Relaxed point defects in Al7C3N3 (P63mc)

Each is one defect in a periodic cell, named by the atoms that it adds and removes. Nearby atoms may have rearranged, and its site needn't be the most stable one. Unless it was free, the lattice is the bulk crystal's, which may come from another functional.

One interstitial H atom (Al42C18HN18), relaxed in r2SCAN with the lattice free:
79
Lattice="-4.8479 -2.799 0 4.8479 -2.7989 0 0 0 31.9035" pbc="T T T"
Al -1.624 -2.792 0.041
Al 1.627 -2.792 0.041
Al 0.001 -0.01 0.041
C -4.847 -2.799 1.996
C -1.616 -2.797 1.996
C 1.618 -2.797 1.996
Al -3.231 -3.731 2.359
Al 0.001 -3.731 2.352
Al -1.615 -0.932 2.359
Al 0.001 -5.596 4.191
Al -1.614 -2.798 4.191
Al 1.617 -2.798 4.191
C -3.231 -3.731 4.573
C 0.001 -3.731 4.573
C -1.615 -0.932 4.573
Al -3.231 -3.731 6.517
Al 0.001 -3.731 6.517
Al -1.615 -0.932 6.517
N -4.847 -2.798 7.196
N -1.615 -2.798 7.196
N 1.617 -2.798 7.196
Al -4.847 -2.798 9.029
Al -1.615 -2.798 9.029
Al 1.617 -2.798 9.029
N -3.231 -3.731 9.69
N 0.001 -3.731 9.69
N -1.615 -0.932 9.69
Al -3.231 -3.731 11.523
Al 0.001 -3.731 11.523
Al -1.615 -0.932 11.523
C -4.847 -2.798 12.483
C -1.615 -2.798 12.483
C 1.617 -2.798 12.483
Al -1.615 -4.664 13.502
Al -3.231 -1.865 13.502
Al 0.001 -1.865 13.502
N -1.615 -4.664 15.306
N -3.231 -1.865 15.306
N 0.001 -1.865 15.306
Al -4.847 -2.798 16.036
Al -1.615 -2.798 16.036
Al 1.617 -2.798 16.036
C 0.001 -5.597 17.948
C -1.615 -2.798 17.948
C 1.617 -2.798 17.948
Al -1.615 -4.664 18.382
Al -3.231 -1.865 18.382
Al 0.001 -1.865 18.382
Al 0.001 -5.596 20.231
Al -1.614 -2.798 20.231
Al 1.617 -2.798 20.231
C -1.615 -4.664 20.529
C -3.23 -1.865 20.529
C 0.001 -1.864 20.529
Al -1.615 -4.664 22.508
Al -3.23 -1.865 22.508
Al 0.001 -1.864 22.508
N 0.001 -5.593 23.122
N -1.612 -2.8 23.122
N 1.614 -2.8 23.122
Al 0.001 -5.592 24.99
Al -1.611 -2.8 24.99
Al 1.613 -2.8 24.99
N -3.2 -1.882 25.592
N 3.203 -1.882 25.592
N 0.001 -1.83 25.592
H 0.001 -3.731 26.978
Al -1.477 -4.584 27.46
Al 1.479 -4.584 27.46
Al 0.001 -2.024 27.46
C -1.656 -2.774 28.518
C 1.658 -2.774 28.518
C 0.001 -0.046 28.518
Al -3.231 -3.731 29.427
Al -1.615 -0.932 29.427
Al 0.001 -3.731 29.481
N -3.231 -3.731 31.282
N 0.001 -3.731 31.304
N -1.615 -0.932 31.282
